Relaxed structures from a DFT study of an ordered monolayer of the sulfonic acid C8H18O3S (R-SO3H → RSO3* + ½ H2, R = octyl) on bare Co(0001)

They can include metastable forms, forms that only their symmetry keeps from distorting, and reference structures, such as a clean host or a free molecule. Many lattices were held, and may come from another functional. Learned potentials proposed many of the starting structures, and made any amorphous part.

A slab (8 C, 16 Co, 17 H, 3 O and 1 S atoms, net moment 26.9 μB), relaxed in rev-vdW-DF2 with the first 8 atoms held:
45
Lattice="2.4633 4.2666 0 -4.9267 0 0 0 0 36" pbc="T T F"
Co -2.463 1.422 1
Co 0 1.422 1
Co -1.232 3.555 1
Co 1.232 3.555 1
Co -3.695 0.711 3.001
Co -1.232 0.711 3.001
Co -2.463 2.844 3.001
Co 0 2.844 3.001
Co -2.465 1.435 5.03
Co -0.015 1.415 5.032
Co -1.218 3.548 5.027
Co 1.229 3.556 5.051
Co -3.697 0.71 6.923
Co -1.295 0.722 6.988
Co 0.021 2.79 6.985
Co -2.424 2.89 6.966
O -2.287 3.329 8.975
O 0.343 2.424 9.06
O -1.743 0.592 9.215
S 1.255 3.511 9.491
H -4.108 0.16 11.203
C 1.442 3.313 11.253
H -3.089 2.289 11.355
H 0.432 3.351 11.693
H -0.555 1.072 11.842
C -0.072 0.078 11.853
H -1.633 2.962 13.246
H -2.752 0.836 13.309
C -2.124 3.955 13.274
C -3.649 0.688 13.943
H 1.901 3.824 13.903
H 0.783 1.678 14.002
C -3.214 0.248 15.34
H -0.251 3.528 15.27
H -1.387 1.406 15.414
H -4.112 0.083 15.967
C -2.283 1.232 16.042
H -2.784 2.216 16.129
H 1.127 4.048 17.331
C -1.845 0.76 17.429
H -0.018 1.944 17.541
H -2.74 0.573 18.049
C -0.924 1.748 18.139
H -1.429 2.714 18.298
H -0.602 1.372 19.122

A slab (8 C, 16 Co, 17 H, 3 O and 1 S atoms, net moment 26.6 μB), relaxed in rev-vdW-DF2 with the first 8 atoms held:
45
Lattice="-4.9267 0 0 0 -4.2666 0 0 0 36" pbc="T T F"
Co -2.463 -2.844 1
Co 0 -2.844 1
Co -3.695 -0.711 1
Co -1.232 -0.711 1
Co -3.695 -3.555 3.001
Co -1.232 -3.555 3.001
Co -2.463 -1.422 3.001
Co 0 -1.422 3.001
Co -2.462 -2.856 5.023
Co -3.705 -0.701 5.028
Co -1.22 -0.701 5.03
Co 0 -2.839 5.065
Co -2.462 -1.423 6.902
Co -3.672 -3.56 6.994
Co -1.254 -3.558 7.001
Co -4.926 -1.405 6.987
O -4.915 -1.438 9.04
O -3.68 -3.526 9.074
O -1.245 -3.515 9.108
S -4.918 -2.842 9.483
H -3.235 -1.374 11.189
C -4.892 -2.761 11.262
H -0.803 -2.094 11.517
H -0.198 -3.775 11.629
H -2.799 -3.021 11.676
C -3.564 -2.236 11.801
C -3.694 -1.825 13.269
H -1.944 -0.553 13.301
H -4.439 -1.011 13.354
H -4.107 -2.67 13.856
H -1.656 -2.199 13.892
C -2.386 -1.368 13.91
C -2.571 -0.882 15.348
H -0.79 -3.923 15.434
H -3.285 -0.037 15.359
H -3.047 -1.686 15.943
H -0.564 -1.304 16.035
C -1.274 -0.455 16.031
C -1.481 -4.224 17.462
H -2.191 -3.377 17.452
H -4.613 -2.992 17.582
C -0.185 -3.799 18.147
H -1.968 -0.754 18.056
H -4.404 -0.374 18.215
H -0.365 -3.429 19.168

A slab (8 C, 16 Co, 17 H, 3 O and 1 S atoms, net moment 26.7 μB), relaxed in rev-vdW-DF2 with the first 8 atoms held:
45
Lattice="-4.9267 0 0 0 -4.2666 0 0 0 36" pbc="T T F"
Co -2.463 -2.844 1
Co 0 -2.844 1
Co -3.695 -0.711 1
Co -1.232 -0.711 1
Co -3.695 -3.555 3.001
Co -1.232 -3.555 3.001
Co -2.463 -1.422 3.001
Co 0 -1.422 3.001
Co -2.446 -2.853 5.022
Co -3.702 -0.717 5.03
Co -0.009 -2.83 5.062
Co -1.208 -0.697 5.054
Co -3.689 -3.557 6.926
Co -2.455 -1.425 6.924
Co -1.251 -3.555 7.034
Co -4.894 -1.421 7.054
O -1.445 -3.421 9.005
O -4.676 -1.647 9.042
S -0.73 -2.428 9.884
H -3.826 -3.787 10.467
O -1.658 -1.608 10.636
C -4.665 -3.364 11.045
H -0.405 -4.183 11.357
H -3.614 -1.659 11.855
C -4.196 -2.515 12.225
H -2.507 -3.818 12.595
H -0.148 -2.124 12.769
C -3.32 -3.339 13.175
H -3.916 -4.164 13.608
H -2.098 -1.696 13.86
C -2.709 -2.504 14.302
H -1.06 -3.85 14.694
H -3.517 -2.002 14.871
C -1.852 -3.325 15.266
H -2.472 -4.121 15.72
H -0.565 -1.715 15.927
C -1.202 -2.499 16.377
H -4.522 -3.883 16.778
H -1.989 -1.961 16.942
C -0.372 -3.338 17.348
H -1.018 -4.113 17.796
H -3.979 -1.742 18.053
C -4.636 -2.527 18.462
H -4.024 -3.17 19.115
H -0.463 -2.029 19.095

A slab (8 C, 20 Co, 17 H, 3 O and 1 S atoms, net moment 32.9 μB), relaxed in rev-vdW-DF2 with the first 10 atoms held:
49
Lattice="-6.1583 -2.1333 0 0 -4.2666 0 0 0 36" pbc="T T F"
Co -3.695 -4.978 1
Co -4.927 -2.844 1
Co -2.463 -2.844 1
Co 0 -2.844 1
Co -1.232 -0.711 1
Co -4.927 -5.689 3.001
Co -3.695 -3.555 3.001
Co -1.232 -3.555 3.001
Co -2.463 -1.422 3.001
Co 0 -1.422 3.001
Co -3.681 -4.97 5.043
Co -4.909 -2.857 5.021
Co -0.009 -2.857 5.016
Co -1.241 -0.705 5.034
Co -2.463 -2.846 5.084
Co -4.928 -5.697 6.917
Co -6.15 -3.565 6.911
Co -3.74 -3.563 7.038
Co -1.184 -3.566 7.01
Co -2.462 -1.408 6.996
O -2.431 -1.437 9.026
O -1.172 -3.513 9.085
O -3.697 -3.498 9.238
S -2.414 -2.823 9.528
H -0.729 -1.138 11.059
H -0.078 -2.756 11.293
C -2.233 -2.672 11.299
C -0.869 -2.068 11.64
H -3.076 -2.042 11.631
H -2.365 -3.684 11.719
H -5.319 -2.432 12.881
H -4.709 -4.073 13.121
C -0.706 -1.789 13.133
C -5.483 -3.358 13.466
H -1.486 -1.079 13.475
H -0.872 -2.72 13.712
H -3.711 -1.601 14.703
H -3.127 -3.252 14.948
C -5.283 -3.069 14.952
C -3.894 -2.526 15.285
H -6.05 -2.346 15.293
H -5.463 -3.994 15.534
H -2.088 -0.778 16.532
H -1.522 -2.44 16.806
C -3.693 -2.235 16.773
H -4.455 -5.771 17.105
C -2.296 -1.706 17.09
H -3.885 -3.157 17.352
H -2.173 -1.49 18.162

A slab (8 C, 20 Co, 17 H, 3 O and 1 S atoms, net moment 33 μB), relaxed in rev-vdW-DF2 with the first 10 atoms held:
49
Lattice="-6.1583 -2.1333 0 0 -4.2666 0 0 0 36" pbc="T T F"
Co -3.695 -4.978 1
Co -4.927 -2.844 1
Co -2.463 -2.844 1
Co 0 -2.844 1
Co -1.232 -0.711 1
Co -4.927 -5.689 3.001
Co -3.695 -3.555 3.001
Co -1.232 -3.555 3.001
Co -2.463 -1.422 3.001
Co 0 -1.422 3.001
Co -3.681 -4.988 5.035
Co -4.926 -2.852 5.01
Co -0.012 -2.857 5.032
Co -2.444 -2.836 5.063
Co -1.251 -0.701 5.055
Co -4.928 -5.694 6.936
Co -6.139 -3.562 6.925
Co -3.712 -3.561 6.931
Co -1.207 -3.56 7.041
Co -2.484 -1.42 7.041
O -1.017 -3.373 9.013
O -2.716 -1.599 9.017
S -1.957 -2.566 9.884
H -0.285 -0.976 10.264
O -2.832 -3.369 10.71
C -0.865 -1.626 10.938
H -5.475 -5.25 11.13
H -1.539 -0.99 11.536
C -6.124 -4.649 11.791
H -4.702 -3.062 12.114
H -0.58 -3.217 12.384
C -5.244 -3.806 12.719
H -3.668 -5.276 12.771
H -5.882 -3.243 13.428
C -4.227 -4.646 13.49
H -2.68 -3.151 13.593
H -4.753 -5.347 14.166
C -3.237 -3.803 14.293
H -1.728 -1.08 14.45
H -3.789 -3.123 14.967
C -2.251 -4.632 15.115
H -0.674 -3.16 15.124
H -2.81 -0.986 15.841
C -1.22 -3.782 15.858
H -5.822 -3.173 16.047
H -1.747 -3.072 16.519
C -0.218 -0.327 16.68
H -5.64 -6.072 17.172
H -0.726 -0.911 17.465

A slab (8 C, 20 Co, 17 H, 3 O and 1 S atoms, net moment 32.9 μB), relaxed in rev-vdW-DF2 with the first 10 atoms held:
49
Lattice="-6.1583 -2.1333 0 0 -4.2666 0 0 0 36" pbc="T T F"
Co -3.695 -4.978 1
Co -4.927 -2.844 1
Co -2.463 -2.844 1
Co 0 -2.844 1
Co -1.232 -0.711 1
Co -4.927 -5.689 3.001
Co -3.695 -3.555 3.001
Co -1.232 -3.555 3.001
Co -2.463 -1.422 3.001
Co 0 -1.422 3.001
Co -6.139 -4.971 5.038
Co -3.7 -4.97 5.045
Co -2.472 -2.854 5.021
Co -1.212 -0.722 5.015
Co -4.917 -2.846 5.072
Co -1.232 -3.559 6.91
Co -2.455 -1.425 6.915
Co -4.919 -5.699 6.987
Co -3.644 -3.553 7.03
Co -0.038 -1.421 7
O -4.942 -5.671 9.009
O -0.045 -1.463 9.067
O -3.675 -3.61 9.219
S -4.959 -4.284 9.508
H -0.508 -3.816 10.997
C -5.149 -4.433 11.274
H -1.147 -2.196 11.253
H -4.313 -5.07 11.609
C -0.363 -2.896 11.592
H -5.014 -3.423 11.698
H -2.093 -4.666 12.792
C -0.533 -3.195 13.079
H -2.688 -3.025 13.071
H -5.917 -6.05 13.407
C -1.919 -3.754 13.397
H -0.358 -2.276 13.672
H -3.687 -5.532 14.61
C -2.111 -4.074 14.877
H -4.266 -3.885 14.892
C -3.498 -4.619 15.208
H -1.343 -0.541 15.194
H -1.92 -3.162 15.475
H -5.288 -2.128 16.441
C -3.682 -4.938 16.691
H -5.853 -4.739 16.758
C -5.075 -5.476 17.015
H -2.915 -1.407 16.998
H -3.485 -4.027 17.285
H -5.178 -5.716 18.084

A slab (8 C, 24 Co, 17 H, 3 O and 1 S atoms, net moment 39.8 μB), relaxed in rev-vdW-DF2 with the first 12 atoms held:
53
Lattice="-1.2317 6.3999 0 -4.9267 0 0 0 0 36" pbc="T T F"
Co -4.927 1.422 1
Co -2.463 1.422 1
Co -3.695 3.555 1
Co -1.232 3.555 1
Co -4.927 5.689 1
Co -2.463 5.689 1
Co -3.695 0.711 3.001
Co -1.232 0.711 3.001
Co -4.927 2.844 3.001
Co -2.463 2.844 3.001
Co -3.695 4.978 3.001
Co -1.232 4.978 3.001
Co -3.691 3.543 5.045
Co -1.233 3.537 5.035
Co -4.926 5.7 5.024
Co -2.463 5.689 5.008
Co -4.915 1.427 5.053
Co -2.477 1.427 5.06
Co -1.236 0.7 6.927
Co -3.685 4.989 6.924
Co -1.246 4.987 6.921
Co -3.706 0.673 7.032
Co -4.936 2.877 6.988
Co -2.444 2.858 7.025
O -4.894 2.969 9.017
O -3.837 0.726 9.146
O -2.464 2.782 9.184
S -3.759 2.163 9.529
H -1.029 1.516 10.929
C -3.948 2.228 11.294
H -5.833 5.852 11.435
H -3.965 3.307 11.512
H -3.037 1.795 11.732
C -0.295 1.507 11.753
H -3.291 5.673 12.012
C -0.066 0.082 12.256
H -0.738 2.101 12.572
C -2.574 5.867 12.832
H -1.89 3.826 12.95
H -4.218 0.104 13.046
H -1.828 0.206 13.5
H -4.371 3.881 13.556
C -2.324 4.587 13.626
H -2.857 1.98 14.289
C -3.569 4.016 14.303
H -1.555 4.785 14.396
H -0.386 1.846 14.86
C -3.305 2.687 15.013
H -3.961 4.753 15.031
C -4.551 2.055 15.628
H -2.541 2.84 15.796
H -4.316 1.104 16.132
H -5.01 2.725 16.375

A slab (8 C, 24 Co, 17 H, 3 O and 1 S atoms, net moment 39.9 μB), relaxed in rev-vdW-DF2 with the first 12 atoms held:
53
Lattice="-1.2317 6.3999 0 -4.9267 0 0 0 0 36" pbc="T T F"
Co -4.927 1.422 1
Co -2.463 1.422 1
Co -3.695 3.555 1
Co -1.232 3.555 1
Co -4.927 5.689 1
Co -2.463 5.689 1
Co -3.695 0.711 3.001
Co -1.232 0.711 3.001
Co -4.927 2.844 3.001
Co -2.463 2.844 3.001
Co -3.695 4.978 3.001
Co -1.232 4.978 3.001
Co -4.928 1.413 5.015
Co -2.468 1.438 5.037
Co -1.246 3.546 5.033
Co -4.915 5.676 5.038
Co -2.48 5.681 5.042
Co -3.682 3.563 5.069
Co -3.709 0.716 6.942
Co -1.222 0.703 6.943
Co -4.93 2.831 6.927
Co -1.23 4.982 6.936
Co -2.456 2.826 7.045
Co -3.714 4.996 7.068
O -2.287 2.954 9.008
O -3.686 4.992 9.066
H -5.107 2.853 9.707
S -3.052 3.908 9.904
H -3.473 1.011 10.316
C -4.409 2.946 10.555
O -2.218 4.439 10.957
C -4.018 1.574 11.097
H -4.963 1.021 11.259
H -4.891 3.597 11.304
H -3.579 6.055 12.02
H -2.275 2.168 12.247
C -3.207 1.59 12.393
C -2.857 0.176 12.849
H -5.02 6.007 13.045
H -3.774 2.125 13.18
H -2.221 4.673 13.54
H -1.059 0.758 13.9
C -1.953 0.126 14.08
C -2.733 5.106 14.42
H -3.623 4.47 14.595
H -2.47 0.576 14.95
H -0.796 3.185 15.039
H -5.86 5.679 15.47
C -1.808 5.022 15.633
C -1.338 3.594 15.909
H -2.194 2.927 16.104
H -2.33 5.424 16.522
H -5.591 3.542 16.778

A slab (8 C, 24 Co, 17 H, 3 O and 1 S atoms, net moment 39.4 μB), relaxed in rev-vdW-DF2 with the first 12 atoms held:
53
Lattice="-7.39 0 0 0 -4.2666 0 0 0 36" pbc="T T F"
Co -4.927 -2.844 1
Co -2.463 -2.844 1
Co 0 -2.844 1
Co -6.158 -0.711 1
Co -3.695 -0.711 1
Co -1.232 -0.711 1
Co -6.158 -3.555 3.001
Co -3.695 -3.555 3.001
Co -1.232 -3.555 3.001
Co -4.927 -1.422 3.001
Co -2.463 -1.422 3.001
Co 0 -1.422 3.001
Co -4.94 -2.855 5.026
Co -2.448 -2.857 5.027
Co -3.695 -0.719 5.013
Co -1.216 -0.705 5.05
Co -7.388 -2.847 5.089
Co -6.17 -0.704 5.05
Co -3.694 -3.565 6.934
Co -4.897 -1.432 6.933
Co -2.491 -1.43 6.933
Co -6.107 -3.565 7.039
Co -1.281 -3.566 7.035
Co -7.388 -1.411 7.005
O -0.001 -1.441 9.043
O -6.126 -3.507 9.172
O -1.267 -3.509 9.151
S -0.005 -2.83 9.538
H -5.885 -1.2 11.172
C -0.051 -2.699 11.315
H -4.651 -3.378 11.453
H -0.998 -2.167 11.502
H -0.153 -3.726 11.698
C -6.232 -1.957 11.898
C -5.066 -2.848 12.33
H -3.502 -1.354 12.31
H -6.587 -1.4 12.784
H -2.407 -3.546 12.902
H -5.445 -3.622 13.024
C -3.966 -2.051 13.033
C -2.888 -2.921 13.679
H -4.424 -1.418 13.817
H -1.385 -1.362 13.75
H -0.219 -3.548 14.203
H -3.365 -3.63 14.382
C -1.822 -2.119 14.428
C -0.705 -2.98 15.018
H -6.557 -1.429 15.146
H -2.307 -1.544 15.24
H -1.148 -3.738 15.687
C -7.035 -2.189 15.785
H -6.241 -2.852 16.168
H -0.087 -1.665 16.648
